Relaxed point defects in ZnGa3ON3 (Pmn21)

Each is one defect in a periodic cell, named by the atoms that it adds and removes. Nearby atoms may have rearranged, and its site needn't be the most stable one. Unless it was free, the lattice is the bulk crystal's, which may come from another functional.

Zn in place of one N atom (Ga36N35O12Zn13, charge -3), loosely relaxed in r2SCAN:
96
Lattice="0 0 -10.3858 9.5665 0 -5.1929 0 -11.0916 0" pbc="T T T"
O 9.564 -10.644 -13.988
N 7.96 -7.804 -13.75
N 6.389 -5.075 -13.62
N 7.976 -2.329 -13.607
O 6.411 -10.519 -13.528
Ga 4.8 -5.998 -12.984
Ga 7.988 -6.023 -12.992
Ga 6.389 -3.223 -12.982
Ga 6.441 -8.69 -12.949
Zn 4.834 -0.481 -12.945
Zn 8.105 -0.413 -12.931
N 3.165 -8.732 -11.064
N 6.254 -8.691 -11.051
N 4.744 -5.982 -11.033
N 7.936 -5.981 -11.039
N 1.598 -5.909 -11.048
N 6.316 -3.291 -11.037
N 3.195 -3.207 -11.019
O 7.799 -0.775 -10.96
O 1.689 -0.577 -10.994
O 4.791 -0.524 -10.927
Ga 1.594 -7.794 -10.497
Zn 6.467 -10.529 -10.411
Ga 7.918 -7.882 -10.372
Ga 4.715 -7.831 -10.393
Ga 6.344 -5.113 -10.393
Ga 0.006 -5.044 -10.381
Ga 3.186 -5.047 -10.377
Ga 7.932 -2.519 -10.359
Zn 3.19 -10.55 -10.349
Ga 1.601 -2.335 -10.329
Ga 4.788 -2.331 -10.345
Zn 9.467 -11.082 -10.003
N 1.638 -7.786 -8.58
O 6.324 -10.524 -8.36
N 4.756 -7.83 -8.447
N 7.9 -7.792 -8.395
N 0.005 -5.077 -8.432
N 3.194 -5.066 -8.43
N 6.359 -5.08 -8.439
N 7.963 -2.405 -8.44
N 1.592 -2.322 -8.413
N 4.781 -2.331 -8.425
O 3.156 -10.517 -8.342
Ga 0.03 -8.82 -8.028
O 9.557 -10.656 -7.933
Ga 3.14 -8.687 -7.756
Ga 6.342 -8.704 -7.765
Ga 1.598 -6.011 -7.809
Ga 4.778 -5.997 -7.79
Ga 7.963 -5.974 -7.792
Ga 0.001 -3.227 -7.788
Ga 3.18 -3.216 -7.788
Ga 6.355 -3.245 -7.778
Zn 7.84 -0.56 -7.774
Zn 4.725 -0.481 -7.754
Zn 1.46 -0.408 -7.733
Zn 0.028 -9.185 -5.871
N 3.325 -8.683 -5.856
N 6.417 -8.73 -5.862
N 1.652 -5.948 -5.855
N 7.98 -5.913 -5.85
N 4.831 -5.974 -5.84
N 0.002 -3.301 -5.835
N 3.244 -3.26 -5.843
N 6.375 -3.208 -5.826
O 7.866 -0.577 -5.789
O 1.679 -0.718 -5.738
O 4.763 -0.519 -5.735
Zn 9.564 -10.562 -5.55
Ga 7.993 -7.799 -5.289
Zn 3.078 -10.52 -5.221
Ga 1.664 -7.835 -5.202
Ga 4.864 -7.824 -5.198
Ga 0.006 -5.159 -5.21
Ga 3.235 -5.091 -5.201
Ga 6.392 -5.05 -5.181
Ga 1.627 -2.478 -5.163
Ga 4.784 -2.327 -5.151
Zn 6.36 -10.547 -5.147
Ga 7.967 -2.339 -5.133
N 4.826 -7.832 -3.253
N 0.004 -5.095 -3.25
O 3.241 -10.52 -3.174
N 1.672 -7.79 -3.208
N 3.22 -5.076 -3.247
N 1.607 -2.405 -3.242
N 4.792 -2.332 -3.231
Ga 0.004 -8.704 -2.731
Ga 3.233 -8.701 -2.582
Ga 1.615 -5.972 -2.601
Ga 0.003 -3.248 -2.591
Ga 3.215 -3.24 -2.584
Zn 1.71 -0.548 -2.607
N 0.008 -8.626 -0.767
N 0 -3.191 -0.638

Zn in place of one N atom (Ga36N35O12Zn13, charge +2, atomic moments summing to 0.7 μB), loosely relaxed in r2SCAN:
96
Lattice="0 0 -10.3858 9.5665 0 -5.1929 0 -11.0916 0" pbc="T T T"
Ga 9.546 -8.652 -13.9
N 7.888 -7.785 -13.737
N 6.37 -5.078 -13.642
N 9.563 -5.091 -13.643
N 7.976 -2.34 -13.613
O 6.411 -10.526 -13.525
O 9.562 -10.365 -13.117
Ga 6.379 -8.707 -12.966
Ga 7.964 -5.971 -13.003
Ga 6.371 -3.232 -12.997
Zn 4.819 -0.517 -12.966
Zn 7.965 -0.524 -12.922
Zn 9.554 -9.31 -11.425
N 3.234 -8.741 -11.067
N 4.777 -5.986 -11.053
N 1.6 -5.934 -11.069
N 7.952 -5.944 -11.05
N 6.417 -8.723 -11.045
N 3.198 -3.216 -11.042
N 6.362 -3.22 -11.049
O 1.653 -0.56 -10.899
O 8.014 -0.562 -10.87
O 4.804 -0.527 -10.948
Ga 1.737 -7.74 -10.486
Zn 6.399 -10.575 -10.38
Ga 4.806 -7.823 -10.411
Ga 7.946 -7.746 -10.388
Ga 3.203 -5.053 -10.397
Ga 6.346 -5.057 -10.405
Ga 9.559 -5.077 -10.402
Ga 7.961 -2.417 -10.357
Ga 4.784 -2.346 -10.357
Zn 3.231 -10.56 -10.341
Ga 1.604 -2.391 -10.332
N 1.649 -7.805 -8.517
N 4.773 -7.849 -8.466
N 6.361 -5.089 -8.459
N 9.564 -5.083 -8.457
O 6.349 -10.538 -8.365
N 7.984 -7.852 -8.425
N 3.18 -5.089 -8.447
N 7.968 -2.373 -8.442
N 1.588 -2.347 -8.424
N 4.778 -2.346 -8.443
O 3.161 -10.526 -8.333
Ga 3.184 -8.709 -7.773
Ga 6.35 -8.724 -7.806
Ga 1.586 -5.983 -7.802
Ga 4.775 -5.995 -7.814
Ga 7.963 -5.955 -7.83
Ga -0.001 -3.239 -7.795
Ga 3.193 -3.241 -7.805
Ga 6.359 -3.246 -7.8
Ga 9.563 -3.237 -7.789
Zn 4.752 -0.516 -7.77
Ga 9.561 -8.689 -7.709
Zn 7.82 -0.579 -7.731
Zn 1.604 -0.527 -7.738
N 6.328 -8.754 -5.896
N 3.15 -8.73 -5.852
N 4.79 -6.004 -5.863
N 7.957 -5.93 -5.888
N 3.216 -3.271 -5.858
N 1.584 -6.001 -5.843
N 0.003 -3.246 -5.848
N 6.374 -3.219 -5.849
O 4.779 -0.544 -5.753
N 9.559 -8.686 -5.66
O 1.659 -0.65 -5.714
O 7.923 -0.563 -5.713
Ga 7.811 -7.736 -5.311
Zn 3.185 -10.582 -5.187
Zn 6.346 -10.567 -5.153
Ga 4.765 -7.835 -5.217
Ga 3.212 -5.099 -5.212
Ga 6.354 -5.054 -5.206
Ga 9.562 -5.065 -5.208
Ga 1.63 -2.466 -5.164
Ga 4.782 -2.366 -5.168
Ga 1.633 -7.795 -5.134
Ga 7.965 -2.39 -5.14
Zn 0.106 -11.042 -4.697
N 4.787 -7.85 -3.27
N 3.195 -5.097 -3.266
N 4.781 -2.347 -3.253
O 3.221 -10.535 -3.164
N 1.582 -7.85 -3.197
N 1.596 -2.378 -3.247
O 0.001 -10.593 -2.766
Ga 3.219 -8.726 -2.59
Ga 1.596 -5.951 -2.624
Ga 4.784 -5.995 -2.618
Ga 3.208 -3.254 -2.607
Zn 1.765 -0.588 -2.522
N 0.001 -3.214 -0.646
Zn 0.004 -10.662 -0.434

Zn in place of one N atom (Ga36N35O12Zn13, charge +4, atomic moments summing to 0.6 μB), loosely relaxed in r2SCAN:
96
Lattice="0 0 -10.3858 9.5665 0 -5.1929 0 -11.0916 0" pbc="T T T"
Ga 9.561 -8.907 -13.929
O 9.565 -10.687 -13.641
N 8.004 -7.836 -13.58
N 6.337 -5.078 -13.645
N 7.959 -2.372 -13.644
O 6.389 -10.515 -13.517
Ga 7.922 -5.898 -13.063
Ga 6.357 -3.22 -13.006
Ga 9.565 -3.211 -13.004
Zn 4.792 -0.517 -12.969
Zn 7.932 -0.545 -12.979
Ga 6.383 -8.721 -12.923
N 8.032 -6.037 -11.058
N 3.204 -3.228 -11.063
N 6.386 -3.238 -11.057
N 3.204 -8.741 -10.993
N 6.37 -8.742 -11.001
N 4.796 -5.999 -11.034
N 1.603 -5.947 -11.016
O 1.661 -0.572 -10.977
O 4.793 -0.547 -10.953
O 7.977 -0.517 -10.95
Ga 1.688 -7.756 -10.441
Ga 4.762 -7.825 -10.353
Ga 6.35 -5.055 -10.39
Ga 3.225 -5.042 -10.407
Ga 1.616 -2.389 -10.362
Ga 4.785 -2.364 -10.37
Ga 7.964 -2.376 -10.37
Zn 3.216 -10.593 -10.34
Zn 6.348 -10.598 -10.35
Ga 7.734 -7.772 -10.19
N 3.228 -5.079 -8.457
N 6.385 -5.096 -8.451
N 7.974 -2.353 -8.464
N 4.791 -2.346 -8.458
N 4.766 -7.852 -8.41
N 1.555 -7.838 -8.383
N -0.001 -5.08 -8.441
N 1.605 -2.373 -8.45
O 3.172 -10.518 -8.323
O 6.363 -10.524 -8.342
N 7.966 -7.849 -8.323
Ga 1.644 -5.896 -7.869
Ga 4.798 -5.997 -7.792
Ga 7.972 -5.937 -7.767
Ga 3.21 -3.221 -7.816
Ga 6.377 -3.225 -7.815
Zn 1.628 -0.547 -7.782
Zn 4.774 -0.519 -7.778
Zn 7.904 -0.538 -7.787
Ga 3.181 -8.723 -7.73
Ga 6.326 -8.747 -7.71
Ga 9.565 -8.715 -7.666
Zn 0.004 -7.526 -6.667
N 1.538 -6.035 -5.862
N 0.001 -3.219 -5.86
N 3.183 -3.241 -5.866
N 6.365 -3.229 -5.868
N 3.198 -8.744 -5.81
N 6.36 -8.743 -5.803
N 4.773 -6 -5.843
N 7.963 -5.944 -5.825
O 4.776 -0.55 -5.762
O 7.909 -0.571 -5.786
O 1.594 -0.521 -5.754
N 9.563 -8.743 -5.661
Ga 7.873 -7.754 -5.252
Zn 3.222 -10.599 -5.157
Ga 4.804 -7.826 -5.161
Ga 3.22 -5.056 -5.199
Ga 0 -5.01 -5.152
Ga 6.341 -5.043 -5.21
Ga 1.606 -2.38 -5.177
Ga 4.784 -2.366 -5.176
Ga 7.954 -2.388 -5.17
Zn 6.353 -10.595 -5.147
Zn 0.004 -10.835 -5.016
Ga 1.838 -7.771 -4.996
N 3.179 -5.097 -3.26
N 1.592 -2.355 -3.27
N 4.776 -2.344 -3.266
N 4.798 -7.849 -3.218
N 0.001 -5.082 -3.231
O 0.002 -10.503 -3.098
O 3.203 -10.522 -3.149
N 1.598 -7.849 -3.13
Ga 4.768 -5.995 -2.597
Ga 1.595 -5.938 -2.572
Ga -0.001 -3.208 -2.606
Ga 3.193 -3.226 -2.623
Zn 1.666 -0.539 -2.593
Ga 3.241 -8.746 -2.514
N 0.001 -3.208 -0.66
Zn 0.002 -10.784 -0.19
Ga 0.001 -5.035 -0.011

Zn in place of one N atom (Ga36N35O12Zn13, charge -2, atomic moments summing to 0.7 μB), loosely relaxed in r2SCAN:
96
Lattice="0 0 -10.3858 9.5665 0 -5.1929 0 -11.0916 0" pbc="T T T"
O 9.562 -10.653 -13.96
N 7.944 -7.798 -13.753
N 6.379 -5.078 -13.628
N 7.97 -2.336 -13.612
O 6.409 -10.518 -13.524
Ga 9.564 -8.814 -13.247
Ga 6.433 -8.689 -12.955
Ga 7.982 -6.008 -13.004
Ga 6.383 -3.228 -12.988
Ga 9.565 -3.228 -12.987
Zn 4.831 -0.486 -12.952
Zn 8.086 -0.437 -12.949
N 3.192 -8.735 -11.055
N 6.345 -8.681 -11.041
N 4.755 -5.991 -11.036
N 1.598 -5.923 -11.044
N 7.939 -5.942 -11.049
N 6.324 -3.268 -11.041
N 3.198 -3.215 -11.025
O 7.856 -0.717 -10.952
O 1.692 -0.581 -10.981
O 4.798 -0.52 -10.933
Ga 1.605 -7.802 -10.484
Zn 6.453 -10.535 -10.41
Ga 4.755 -7.839 -10.394
Ga 7.967 -7.786 -10.354
Ga 3.19 -5.059 -10.383
Ga 6.338 -5.094 -10.394
Ga 7.935 -2.482 -10.366
Zn 3.192 -10.555 -10.345
Ga 1.603 -2.35 -10.333
Ga 4.785 -2.332 -10.349
Zn 9.541 -11.087 -9.971
N 1.62 -7.799 -8.561
O 6.326 -10.527 -8.372
N 4.757 -7.841 -8.446
N 7.921 -7.807 -8.39
N 0.002 -5.076 -8.439
N 3.192 -5.078 -8.436
N 6.359 -5.084 -8.442
N 7.962 -2.395 -8.448
N 1.594 -2.335 -8.419
N 4.78 -2.335 -8.429
O 3.154 -10.519 -8.335
O 9.56 -10.661 -7.93
Ga 3.135 -8.69 -7.764
Ga 6.344 -8.711 -7.774
Ga 1.59 -6.008 -7.814
Ga 4.777 -6.001 -7.795
Ga 7.966 -5.97 -7.793
Ga 3.184 -3.227 -7.796
Ga 6.357 -3.245 -7.784
Zn 7.836 -0.562 -7.766
Zn 4.728 -0.487 -7.761
Zn 1.474 -0.435 -7.751
Zn 0.03 -9.223 -5.877
N 6.382 -8.735 -5.868
N 1.63 -5.934 -5.856
N 7.975 -5.923 -5.856
N 3.231 -8.68 -5.848
N 4.817 -5.989 -5.844
N 0.003 -3.268 -5.842
N 3.245 -3.265 -5.849
N 6.372 -3.217 -5.833
O 1.696 -0.711 -5.756
O 7.867 -0.58 -5.781
O 4.767 -0.519 -5.741
Ga 7.968 -7.802 -5.292
Zn 3.105 -10.535 -5.218
Ga 4.82 -7.836 -5.202
Ga 0 -5.111 -5.212
Ga 3.232 -5.091 -5.204
Ga 6.383 -5.062 -5.189
Ga 1.636 -2.474 -5.17
Ga 4.786 -2.332 -5.158
Zn 6.365 -10.551 -5.148
Ga 1.625 -7.77 -5.146
Ga 7.965 -2.352 -5.138
N 4.816 -7.839 -3.254
N 0.002 -5.087 -3.254
N 3.212 -5.081 -3.251
O 3.239 -10.521 -3.177
N 1.658 -7.798 -3.186
N 1.607 -2.396 -3.25
N 4.79 -2.333 -3.238
Ga 0.007 -8.716 -2.679
Ga 3.232 -8.708 -2.575
Ga 1.607 -5.961 -2.593
Ga 4.794 -5.999 -2.602
Ga 0.001 -3.238 -2.595
Ga 3.214 -3.242 -2.59
Zn 1.723 -0.555 -2.586
N 0.004 -8.642 -0.731
N 0.001 -3.197 -0.644
Zn -0.001 -10.583 -0.339
Ga 0.003 -5.052 -0.001

Zn in place of one Ga atom (Ga35N36O12Zn13, charge -1), relaxed in r2SCAN:
96
Lattice="0 0 -10.3858 9.5665 0 -5.1929 0 -11.0916 0" pbc="T T T"
N 7.914 -7.821 -13.669
O 9.564 -10.62 -13.578
N 6.369 -5.086 -13.635
N 7.967 -2.369 -13.635
O 6.369 -10.541 -13.543
Ga 6.387 -8.705 -12.969
Zn 9.565 -8.7 -12.954
Ga 7.97 -6.02 -13.004
Ga 6.376 -3.244 -12.996
Zn 4.781 -0.509 -12.974
Zn 7.985 -0.511 -12.984
N 3.194 -8.736 -11.047
N 6.376 -8.729 -11.046
N 1.597 -5.985 -11.046
N 4.783 -5.993 -11.042
N 7.97 -5.992 -11.043
N 3.191 -3.236 -11.045
N 6.376 -3.237 -11.04
O 1.601 -0.557 -10.955
O 4.783 -0.554 -10.946
O 7.969 -0.565 -10.945
Zn 0.003 -10.556 -10.356
Zn 3.182 -10.572 -10.372
Zn 6.385 -10.57 -10.391
Zn 9.565 -10.57 -10.389
Ga 7.985 -7.855 -10.406
Ga 1.597 -7.846 -10.392
Ga 4.785 -7.85 -10.402
Ga 3.189 -5.09 -10.394
Ga 6.382 -5.094 -10.401
Ga 1.598 -2.372 -10.36
Ga 4.784 -2.375 -10.361
Ga 7.974 -2.379 -10.362
N 1.651 -7.821 -8.475
O 6.38 -10.538 -8.359
N 4.796 -7.852 -8.449
N 7.967 -7.846 -8.441
N 0.001 -5.095 -8.443
N 3.198 -5.086 -8.443
N 6.379 -5.092 -8.446
N 1.6 -2.368 -8.444
N 4.788 -2.353 -8.443
N 7.973 -2.361 -8.443
O 3.196 -10.54 -8.349
O 9.565 -10.545 -8.341
Ga 3.18 -8.703 -7.775
Ga 6.382 -8.714 -7.768
Ga 9.565 -8.712 -7.775
Ga 1.599 -6.019 -7.81
Ga 4.786 -6.003 -7.805
Ga 7.973 -6.001 -7.802
Ga 0.001 -3.249 -7.807
Ga 3.193 -3.244 -7.806
Ga 6.379 -3.244 -7.803
Zn 1.576 -0.51 -7.792
Zn 4.784 -0.508 -7.781
Zn 7.971 -0.514 -7.78
N 3.191 -8.729 -5.852
N 6.374 -8.735 -5.856
N 7.974 -5.984 -5.854
N 0.002 -3.239 -5.85
N 0 -8.735 -5.779
N 1.597 -5.992 -5.848
N 4.788 -5.993 -5.849
N 3.194 -3.239 -5.85
N 6.379 -3.235 -5.849
O 1.598 -0.564 -5.754
O 4.784 -0.553 -5.752
O 7.969 -0.556 -5.76
Zn 3.179 -10.57 -5.196
Zn 6.385 -10.572 -5.181
Ga 1.582 -7.855 -5.211
Ga 4.782 -7.85 -5.21
Ga 7.971 -7.845 -5.2
Ga 0 -5.096 -5.212
Ga 3.189 -5.095 -5.208
Ga 6.382 -5.091 -5.2
Ga 1.598 -2.379 -5.172
Ga 4.786 -2.375 -5.168
Ga 7.975 -2.372 -5.166
N 4.77 -7.853 -3.257
N 0.001 -5.095 -3.255
N 3.189 -5.093 -3.254
N 1.594 -2.361 -3.253
O 3.185 -10.538 -3.165
N 1.598 -7.847 -3.247
N 4.781 -2.354 -3.25
Ga 3.185 -8.713 -2.574
Ga 1.597 -6.002 -2.609
Ga 4.783 -6.004 -2.612
Ga 0.001 -3.247 -2.611
Ga 3.19 -3.245 -2.613
Zn 1.592 -0.514 -2.591
N 0 -8.724 -0.667
N 0.003 -3.234 -0.657
Ga 0.003 -5.091 -0.009

Ga in place of one O atom (Ga37N36O11Zn12, charge +1), loosely relaxed in r2SCAN:
96
Lattice="0 0 -10.3858 9.5665 0 -5.1929 0 -11.0916 0" pbc="T T T"
O 6.314 -10.518 -13.557
N 8 -7.885 -13.632
N 6.406 -5.08 -13.627
N 9.565 -5.065 -13.633
N 8.003 -2.223 -13.63
Ga 6.37 -8.684 -12.968
Ga 4.794 -5.98 -12.986
Ga 7.995 -6.016 -12.987
Ga 6.374 -3.239 -12.994
Ga 9.565 -3.245 -12.975
Ga 9.563 -8.832 -12.883
Zn 7.592 -0.527 -12.641
O 1.793 -0.583 -11.177
N 6.369 -8.696 -11.055
N 3.194 -8.706 -11.025
N 9.564 -8.7 -10.963
N 1.59 -5.991 -11.022
N 4.786 -5.968 -11.035
N 7.972 -5.975 -11.039
N 3.197 -3.238 -11.014
N 6.384 -3.228 -11.048
O 4.813 -0.554 -10.947
O 7.919 -0.554 -10.748
Zn 3.203 -10.558 -10.408
Ga 1.575 -7.858 -10.398
Ga 4.779 -7.81 -10.396
Ga 7.955 -7.815 -10.393
Ga 3.183 -5.088 -10.39
Ga 6.378 -5.082 -10.388
Ga 4.792 -2.371 -10.352
Ga 1.609 -2.309 -10.414
Zn 6.298 -10.492 -10.332
Ga 7.973 -2.431 -10.317
Ga 0.012 -0.414 -8.79
O 3.252 -10.518 -8.363
O 6.343 -10.478 -8.358
N 1.562 -7.889 -8.438
N 4.776 -7.82 -8.446
N 7.952 -7.83 -8.449
N 3.157 -5.086 -8.436
N 6.369 -5.09 -8.435
N 4.784 -2.354 -8.432
N 7.971 -2.411 -8.429
N 1.563 -2.23 -8.436
O 9.564 -10.526 -8.323
Zn 7.917 -0.525 -7.959
Ga 3.194 -8.685 -7.773
Ga 1.568 -6.018 -7.792
Ga 4.773 -5.98 -7.792
Ga 7.967 -5.992 -7.787
Ga 6.374 -3.258 -7.773
Ga 3.197 -3.247 -7.802
Zn 4.859 -0.52 -7.761
Ga 6.368 -8.672 -7.746
Zn 2.004 -0.551 -7.442
O 7.77 -0.578 -5.986
N 3.193 -8.696 -5.859
N 9.565 -8.721 -5.904
N 3.186 -3.229 -5.856
N 6.37 -8.704 -5.834
N 1.595 -5.975 -5.844
N 4.785 -5.967 -5.842
N 7.978 -5.99 -5.832
N 0.001 -3.233 -5.849
N 6.373 -3.236 -5.82
O 4.75 -0.551 -5.751
Zn 9.563 -10.656 -5.709
O 1.646 -0.557 -5.556
Zn 0 -10.555 -5.182
Zn 6.361 -10.554 -5.214
Ga 7.99 -7.855 -5.207
Ga 1.607 -7.815 -5.199
Ga 4.785 -7.81 -5.204
Ga 0 -5.095 -5.189
Ga 3.191 -5.084 -5.196
Ga 6.389 -5.086 -5.196
Ga 4.778 -2.37 -5.161
Ga 7.963 -2.303 -5.222
Zn 3.263 -10.49 -5.13
Ga 1.596 -2.434 -5.123
N 1.612 -7.83 -3.255
N 4.787 -7.82 -3.254
O 3.217 -10.479 -3.159
N 0.002 -5.104 -3.237
N 3.197 -5.09 -3.243
N 1.594 -2.413 -3.235
N 4.783 -2.353 -3.24
Zn 1.643 -0.527 -2.762
Ga 0 -8.663 -2.625
Ga 3.197 -8.672 -2.551
Ga 1.602 -5.993 -2.591
Ga -0.001 -3.265 -2.583
Ga 3.196 -3.257 -2.581
Zn 4.711 -0.519 -2.573
N 0.002 -3.213 -0.629
Ga 0.001 -5.074 -0.009

Ga in place of one O atom (Ga37N36O11Zn12, charge +3), loosely relaxed in r2SCAN:
96
Lattice="0 0 -10.3858 9.5665 0 -5.1929 0 -11.0916 0" pbc="T T T"
Ga 8.508 -0.19 -13.859
N 7.98 -7.851 -13.654
N 6.398 -5.127 -13.67
N 9.559 -5.052 -13.642
N 7.97 -2.193 -13.591
O 6.579 -10.6 -13.545
Ga 6.396 -8.71 -12.96
Ga 8 -5.99 -12.994
Ga 6.353 -3.349 -13.044
Zn 6.821 -1.053 -12.194
N 3.204 -8.713 -11.063
N 6.383 -8.708 -11.053
N 1.61 -5.961 -11.055
N 4.8 -5.961 -11.063
N 7.983 -5.972 -11.053
N 3.207 -3.22 -11.052
N 6.418 -3.176 -11.071
O 4.922 -0.555 -11.053
O 1.71 -0.566 -11.014
O 7.93 -0.556 -10.697
Zn 9.565 -10.556 -10.379
Zn 3.27 -10.548 -10.414
Ga 1.622 -7.8 -10.426
Ga 4.791 -7.804 -10.421
Ga 7.972 -7.813 -10.415
Ga 3.203 -5.072 -10.41
Ga 6.391 -5.083 -10.405
Ga 1.62 -2.378 -10.365
Ga 4.785 -2.382 -10.356
Zn 6.35 -10.434 -10.202
Ga 8.037 -2.442 -10.237
N 1.585 -7.85 -8.474
N 4.785 -7.834 -8.473
N 7.966 -7.825 -8.469
N 3.184 -5.079 -8.462
N 6.377 -5.068 -8.458
N 1.583 -2.331 -8.452
N 4.783 -2.333 -8.45
O 3.146 -10.527 -8.389
O 9.561 -10.511 -8.307
N 7.982 -2.362 -8.344
O 6.345 -10.511 -8.237
Zn 7.957 -0.487 -7.905
Ga 3.197 -8.687 -7.798
Ga 0.002 -8.648 -7.756
Ga 1.592 -5.971 -7.813
Ga 4.779 -5.982 -7.821
Ga 7.979 -5.97 -7.817
Ga 0.002 -3.214 -7.779
Ga 3.189 -3.236 -7.812
Ga 6.36 -3.242 -7.786
Zn 1.594 -0.504 -7.795
Zn 4.728 -0.511 -7.764
Ga 6.376 -8.643 -7.748
N 0.006 -8.728 -5.856
N 3.201 -8.704 -5.888
N 1.6 -5.978 -5.869
N 4.788 -5.973 -5.87
N 7.985 -5.967 -5.865
N 3.195 -3.223 -5.864
N 6.388 -8.687 -5.84
N 0.011 -3.232 -5.839
N 6.379 -3.218 -5.833
O 1.564 -0.542 -5.789
O 4.766 -0.545 -5.735
O 8.057 -0.481 -5.502
Zn 3.144 -10.536 -5.265
Zn 6.309 -10.528 -5.293
Ga 1.619 -7.818 -5.238
Ga 4.78 -7.813 -5.221
Ga 7.981 -7.805 -5.222
Ga 0.02 -5.091 -5.204
Ga 3.195 -5.08 -5.225
Ga 6.383 -5.095 -5.24
Ga 1.608 -2.377 -5.185
Ga 4.776 -2.379 -5.184
Ga 7.973 -2.403 -5.189
N 4.806 -7.868 -3.268
N 1.606 -7.824 -3.289
N 0.011 -5.08 -3.256
N 3.207 -5.091 -3.271
N 1.608 -2.366 -3.268
N 4.805 -2.356 -3.255
O 3.144 -10.48 -3.23
Zn 1.604 -0.529 -2.68
Zn 4.579 -0.506 -2.727
Ga 3.187 -8.671 -2.591
Ga 0.005 -8.637 -2.625
Ga 1.607 -5.982 -2.624
Ga 4.784 -6.011 -2.624
Ga 0.031 -3.255 -2.582
Ga 3.191 -3.261 -2.614
N 0.015 -8.653 -0.697
N 0.014 -3.214 -0.633
Zn 0.204 -10.508 -0.43
Ga 0.013 -5.079 -0.014

Ga in place of one O atom (Ga37N36O11Zn12, charge -1, atomic moments summing to 1.4 μB), loosely relaxed in r2SCAN:
96
Lattice="0 0 -10.3858 9.5665 0 -5.1929 0 -11.0916 0" pbc="T T T"
Ga 9.551 -10.795 -13.757
N 7.967 -7.795 -13.628
N 6.351 -5.112 -13.625
N 7.907 -2.417 -13.628
O 6.248 -10.528 -13.528
Ga 6.392 -8.7 -12.965
Ga 4.775 -6.017 -12.977
Ga 7.972 -5.966 -12.985
Ga 6.33 -3.289 -12.983
Zn 7.67 -0.638 -12.803
O 1.729 -0.611 -11.177
N 3.183 -8.728 -11.017
N 6.372 -8.699 -11.047
N 1.592 -5.979 -11.021
N 4.778 -5.993 -11.027
N 7.96 -5.954 -11.032
N 3.195 -3.243 -11.018
N 6.356 -3.244 -11.033
O 4.766 -0.548 -10.927
O 7.887 -0.577 -10.811
Zn 3.123 -10.58 -10.358
Zn 6.312 -10.523 -10.369
Ga 1.571 -7.849 -10.392
Ga 4.773 -7.84 -10.386
Ga 7.945 -7.798 -10.383
Ga -0.001 -5.068 -10.38
Ga 3.187 -5.087 -10.382
Ga 6.361 -5.085 -10.375
Ga 1.6 -2.321 -10.361
Ga 4.779 -2.365 -10.339
Ga 7.967 -2.428 -10.348
N 7.979 -2.425 -8.452
O 6.377 -10.496 -8.373
O 9.564 -10.52 -8.418
N 1.618 -7.784 -8.438
N 4.793 -7.848 -8.435
N 7.944 -7.826 -8.444
N 0.003 -5.064 -8.431
N 3.214 -5.101 -8.435
N 6.375 -5.099 -8.424
N 1.652 -2.39 -8.432
N 4.81 -2.356 -8.422
O 3.314 -10.529 -8.339
Zn 7.957 -0.535 -7.974
Ga 3.184 -8.701 -7.772
Ga 1.601 -5.961 -7.791
Ga 4.79 -6.011 -7.787
Ga 7.973 -5.996 -7.781
Ga 3.233 -3.277 -7.794
Ga 6.388 -3.258 -7.771
Ga 0 -3.202 -7.813
Ga 0.019 -8.658 -7.678
Ga 6.38 -8.703 -7.739
Zn 4.877 -0.521 -7.743
Zn 1.874 -0.602 -7.593
O 7.818 -0.623 -6
N 3.197 -8.701 -5.854
N 0.003 -3.232 -5.86
N 6.388 -8.727 -5.823
N 1.607 -5.957 -5.837
N 4.792 -5.993 -5.836
N 7.977 -5.982 -5.832
N 3.211 -3.244 -5.843
N 6.372 -3.248 -5.825
N 0 -8.624 -5.743
O 4.8 -0.548 -5.73
Zn 9.553 -10.647 -5.613
O 1.678 -0.578 -5.601
Zn -0.001 -10.557 -5.362
Zn 6.445 -10.581 -5.162
Zn 3.252 -10.523 -5.171
Ga 8.003 -7.853 -5.197
Ga 1.624 -7.801 -5.187
Ga 4.796 -7.839 -5.193
Ga 0.001 -5.083 -5.196
Ga 3.208 -5.086 -5.186
Ga 6.383 -5.091 -5.187
Ga 1.604 -2.428 -5.151
Ga 7.965 -2.324 -5.169
Ga 4.79 -2.367 -5.148
N 1.587 -2.424 -3.254
O 3.183 -10.497 -3.175
N 4.779 -7.851 -3.243
N 1.626 -7.826 -3.249
N 0.003 -5.109 -3.24
N 3.192 -5.1 -3.234
N 4.758 -2.36 -3.229
Zn 1.601 -0.533 -2.774
Ga 0.001 -8.681 -2.662
Ga 1.598 -5.996 -2.584
Ga 0 -3.264 -2.582
Ga 3.18 -3.259 -2.579
Zn 4.686 -0.524 -2.555
Ga 3.192 -8.703 -2.547
N 0.004 -8.682 -0.759
N 0.001 -3.215 -0.632
